Relaxed structures: bilayer InTeI

The layers stand free in vacuum.

One layer alone (4 I, 4 In and 4 Te atoms), relaxed in r2SCAN+rVV10:
12
Lattice="7.7676 0 0 0 8.3493 0 0 0 27" pbc="T T F"
I 0.824 3.185 14.679
I 3.06 7.36 14.679
Te 4.962 2.431 15.75
Te 6.689 6.605 15.75
In 2.36 2.587 16.854
In 1.524 6.762 16.854
In 6.243 0.554 17.385
In 5.408 4.729 17.385
Te 1.077 0.712 18.489
Te 2.806 4.886 18.489
I 6.945 4.137 19.56
I 4.707 8.311 19.56
